Relaxed crystal structures

Sr2PdO4 (I4/mmm), relaxed in r2SCAN:
{"group": "I4/mmm", "cell": {"a": 3.944, "c": 12.478}, "sites": [["Sr", "4e", 0, 0, 0.357], ["Pd", "2a", 0, 0, 0], ["O", "4c", 0, 0.5, 0], ["O", "4e", 0, 0, 0.1622]]}
